Relaxed surfaces of Ni8Sn10Zn3In3 (R3m)

Miller indices refer to the conventional cell with roughly a = 8.6 Å, c = 21.0 Å. A slab's termination, or an adsorbate's site, needn't be the most stable one. Unless it was free, the lattice is the bulk crystal's, which may come from another functional.

A (0001) slab (6 In, 16 Ni, 20 Sn and 6 Zn atoms), relaxed in r2SCAN with the first 24 atoms held:
48
Lattice="8.576 0 0 -4.288 7.427 0 0 0 26.579" pbc="T T F"
Sn 4.288 0.086 5.934
Sn 2.219 3.671 5.934
Sn 6.358 3.671 5.934
Sn 0 0 6.106
Ni 0 2.474 6.76
Ni 4.288 2.476 6.775
Ni -2.145 6.19 6.76
Ni 2.145 6.19 6.76
Sn 0 4.951 7.54
Zn 2.155 1.244 7.593
Zn 6.421 1.244 7.593
Zn 4.288 4.938 7.593
Sn 0 2.415 9.281
Sn 4.288 2.476 9.27
Sn -2.197 6.22 9.281
Sn 2.197 6.22 9.281
Ni 2.127 1.228 10.219
Ni 6.449 1.228 10.219
Ni 0 4.951 10.199
Ni 4.288 4.971 10.219
Sn 0 0 11.128
In -2.14 3.716 11.117
In 2.14 3.716 11.117
In 0 7.422 11.117
Sn 2.107 1.216 12.956
Sn 6.469 1.216 12.956
Sn 0 4.951 13.004
Sn 4.288 4.994 12.956
Ni 0 0 13.727
Ni 4.288 0.003 13.757
Ni 2.146 3.712 13.757
Ni 6.43 3.712 13.757
Zn 0 2.459 14.612
Sn 4.288 2.476 14.642
Zn -2.158 6.197 14.612
Zn 2.158 6.197 14.612
Sn 0 0 16.292
Sn -2.052 3.766 16.338
Sn 2.052 3.766 16.338
Sn 0 7.321 16.338
Ni 0 2.49 17.159
Ni 4.288 2.476 17.168
Ni -2.132 6.182 17.159
Ni 2.132 6.182 17.159
In 2.139 1.235 18.119
In 6.437 1.235 18.119
In 4.288 4.957 18.119
Sn 0 4.951 18.291

A (0001) slab (6 In, 16 Ni, 20 Sn and 6 Zn atoms), relaxed in r2SCAN with the first 24 atoms held:
48
Lattice="8.576 0 0 -4.288 7.427 0 0 0 26.579" pbc="T T F"
Sn 0 4.951 5.781
In 2.145 1.238 5.953
In 6.431 1.238 5.953
In 4.288 4.95 5.953
Ni 0 2.491 6.905
Ni 4.288 2.476 6.918
Ni -2.13 6.181 6.905
Ni 2.13 6.181 6.905
Sn -2.055 3.765 7.736
Sn 2.055 3.765 7.736
Sn 0 7.324 7.736
Sn 0 0 7.766
Zn 0 2.471 9.445
Sn 4.288 2.476 9.446
Zn -2.148 6.192 9.445
Zn 2.148 6.192 9.445
Ni 0 0 10.319
Ni 4.288 -0.001 10.317
Ni -2.143 3.714 10.317
Ni 2.143 3.714 10.317
Sn 2.104 1.214 11.128
Sn 6.473 1.214 11.128
Sn 0 4.951 11.089
Sn 4.288 4.998 11.128
Sn 0 0 12.96
In -2.132 3.72 12.969
In 2.132 3.72 12.969
In 0 7.413 12.969
Ni 2.124 1.226 13.818
Ni 6.452 1.226 13.818
Ni 4.288 4.974 13.818
Ni 0 4.951 13.895
Sn 0 2.419 14.814
Sn 4.288 2.476 14.796
Sn -2.193 6.218 14.814
Sn 2.193 6.218 14.814
Zn 2.156 1.245 16.483
Zn 6.42 1.245 16.483
Zn 4.288 4.937 16.483
Sn 0 4.951 16.555
Ni 0 2.473 17.329
Ni 4.288 2.476 17.29
Ni -2.146 6.19 17.329
Ni 2.146 6.19 17.329
Sn 0 0 17.984
Sn 4.288 0.091 18.145
Sn 2.223 3.668 18.145
Sn 6.353 3.668 18.145

A (0001) slab with H added as an adsorbate (1 H, 6 In, 16 Ni, 20 Sn and 6 Zn atoms), relaxed in r2SCAN with the first 24 atoms held:
49
Lattice="8.576 0 0 -4.288 7.427 0 0 0 26.579" pbc="T T F"
Sn 4.288 0.086 5.934
Sn 2.219 3.671 5.934
Sn 6.358 3.671 5.934
Sn 0 0 6.106
Ni 0 2.474 6.76
Ni 4.288 2.476 6.775
Ni -2.145 6.19 6.76
Ni 2.145 6.19 6.76
Sn 0 4.951 7.54
Zn 2.155 1.244 7.593
Zn 6.421 1.244 7.593
Zn 4.288 4.938 7.593
Sn 0 2.415 9.281
Sn 4.288 2.476 9.27
Sn -2.197 6.22 9.281
Sn 2.197 6.22 9.281
Ni 2.127 1.228 10.219
Ni 6.449 1.228 10.219
Ni 0 4.951 10.199
Ni 4.288 4.971 10.219
Sn 0 0 11.128
In -2.14 3.716 11.117
In 2.14 3.716 11.117
In 0 7.422 11.117
Sn 2.113 1.217 12.964
Sn 6.466 1.218 12.961
Sn 0.007 4.947 12.998
Sn 4.29 4.989 12.964
Ni 0 0 13.703
Ni -2.139 3.71 13.764
Ni 2.151 3.709 13.774
Ni 0.006 7.424 13.764
Zn 0.008 2.467 14.62
Zn -2.146 6.191 14.61
Zn 2.155 6.187 14.62
Sn 4.289 2.475 14.706
Sn -4.282 7.424 16.221
Sn -2.049 3.772 16.329
Sn -0.003 7.315 16.329
Sn 2.058 3.763 16.356
Ni -0.012 2.49 17.193
Ni -2.133 6.183 17.189
Ni 2.126 6.193 17.193
Ni 4.287 2.476 17.306
In 2.1 1.215 18.121
In 6.482 1.209 18.134
In 4.286 5.001 18.121
Sn -0.006 4.955 18.294
H 4.68 2.249 18.768

A (0001) slab with H added as an adsorbate (1 H, 6 In, 16 Ni, 20 Sn and 6 Zn atoms), relaxed in r2SCAN with the first 24 atoms held:
49
Lattice="8.576 0 0 -4.288 7.427 0 0 0 26.579" pbc="T T F"
Sn 0 4.951 5.781
In 2.145 1.238 5.953
In 6.431 1.238 5.953
In 4.288 4.95 5.953
Ni 0 2.491 6.905
Ni 4.288 2.476 6.918
Ni -2.13 6.181 6.905
Ni 2.13 6.181 6.905
Sn -2.055 3.765 7.736
Sn 2.055 3.765 7.736
Sn 0 7.324 7.736
Sn 0 0 7.766
Zn 0 2.471 9.445
Sn 4.288 2.476 9.446
Zn -2.148 6.192 9.445
Zn 2.148 6.192 9.445
Ni 0 0 10.319
Ni 4.288 -0.001 10.317
Ni -2.143 3.714 10.317
Ni 2.143 3.714 10.317
Sn 2.104 1.214 11.128
Sn 6.473 1.214 11.128
Sn 0 4.951 11.089
Sn 4.288 4.998 11.128
In -2.133 3.728 12.973
In 2.139 3.724 12.966
Sn -4.283 7.425 12.955
In -0.002 7.415 12.974
Ni 2.134 1.232 13.824
Ni 6.449 1.23 13.806
Ni 4.292 4.973 13.83
Ni 0.001 4.957 13.89
Sn 0.01 2.426 14.797
Sn 4.287 2.487 14.798
Sn -2.204 6.225 14.839
Sn 2.201 6.213 14.817
Zn 6.429 1.266 16.38
Zn 2.154 1.241 16.462
Zn 4.295 4.942 16.494
Sn -0.023 4.958 16.533
Ni -0.012 2.474 17.333
Ni 4.265 2.458 17.3
Ni 2.123 6.167 17.35
Ni -2.155 6.204 17.427
Sn 8.52 0.014 17.957
Sn 6.341 3.621 18.114
Sn 2.206 3.657 18.108
Sn 4.368 0.112 18.173
H -1.673 6.56 18.835

A (0001) slab with CO added as an adsorbate (1 C, 6 In, 16 Ni, 1 O, 20 Sn and 6 Zn atoms), relaxed in r2SCAN with the first 24 atoms held:
50
Lattice="8.576 0 0 -4.288 7.427 0 0 0 26.579" pbc="T T F"
Sn 4.288 0.086 5.934
Sn 2.219 3.671 5.934
Sn 6.358 3.671 5.934
Sn 0 0 6.106
Ni 0 2.474 6.76
Ni 4.288 2.476 6.775
Ni -2.145 6.19 6.76
Ni 2.145 6.19 6.76
Sn 0 4.951 7.54
Zn 2.155 1.244 7.593
Zn 6.421 1.244 7.593
Zn 4.288 4.938 7.593
Sn 0 2.415 9.281
Sn 4.288 2.476 9.27
Sn -2.197 6.22 9.281
Sn 2.197 6.22 9.281
Ni 2.127 1.228 10.219
Ni 6.449 1.228 10.219
Ni 0 4.951 10.199
Ni 4.288 4.971 10.219
Sn 0 0 11.128
In -2.14 3.716 11.117
In 2.14 3.716 11.117
In 0 7.422 11.117
Sn 2.123 1.226 12.959
Sn 6.453 1.226 12.959
Sn 0 4.951 13.004
Sn 4.288 4.976 12.959
Ni 0 0 13.648
Ni 4.288 0.019 13.797
Ni 2.16 3.704 13.797
Ni 6.416 3.704 13.797
Zn 0 2.479 14.592
Zn -2.141 6.188 14.592
Zn 2.141 6.188 14.592
Sn 4.288 2.476 14.793
Sn 0 0 16.122
Sn -2.053 3.766 16.374
Sn 2.053 3.766 16.374
Sn 0 7.322 16.374
Ni 0 2.495 17.158
Ni -2.127 6.179 17.158
Ni 2.127 6.179 17.158
Ni 4.288 2.476 17.517
In 1.972 1.138 18.12
In 6.604 1.138 18.12
In 4.288 5.15 18.12
Sn 0 4.951 18.351
C 4.288 2.476 19.265
O 4.288 2.476 20.425

A (0001) slab with CO added as an adsorbate (1 C, 6 In, 16 Ni, 1 O, 20 Sn and 6 Zn atoms), relaxed in r2SCAN with the first 24 atoms held:
50
Lattice="8.576 0 0 -4.288 7.427 0 0 0 26.579" pbc="T T F"
Sn 0 4.951 5.781
In 2.145 1.238 5.953
In 6.431 1.238 5.953
In 4.288 4.95 5.953
Ni 0 2.491 6.905
Ni 4.288 2.476 6.918
Ni -2.13 6.181 6.905
Ni 2.13 6.181 6.905
Sn -2.055 3.765 7.736
Sn 2.055 3.765 7.736
Sn 0 7.324 7.736
Sn 0 0 7.766
Zn 0 2.471 9.445
Sn 4.288 2.476 9.446
Zn -2.148 6.192 9.445
Zn 2.148 6.192 9.445
Ni 0 0 10.319
Ni 4.288 -0.001 10.317
Ni -2.143 3.714 10.317
Ni 2.143 3.714 10.317
Sn 2.104 1.214 11.128
Sn 6.473 1.214 11.128
Sn 0 4.951 11.089
Sn 4.288 4.998 11.128
Sn 0 0.016 12.953
In -2.119 3.713 12.968
In 2.119 3.713 12.968
In 0 7.412 12.964
Ni 2.117 1.237 13.845
Ni 6.459 1.237 13.845
Ni 4.288 4.972 13.771
Ni 0 4.93 13.921
Sn 4.288 2.463 14.763
Sn -2.183 6.223 14.792
Sn 2.183 6.223 14.792
Sn 0 2.397 14.906
Zn 4.288 4.916 16.285
Zn 2.153 1.263 16.492
Zn 6.421 1.263 16.492
Sn 0 4.914 16.564
Ni 4.287 2.468 17.265
Ni -2.115 6.206 17.325
Ni 2.114 6.207 17.326
Ni -0.001 2.459 17.61
Sn 4.287 7.283 17.909
Sn 4.287 0.095 18.091
Sn 2.367 3.786 18.131
Sn 6.208 3.786 18.131
C -0.002 2.44 19.359
O -0.003 2.409 20.512
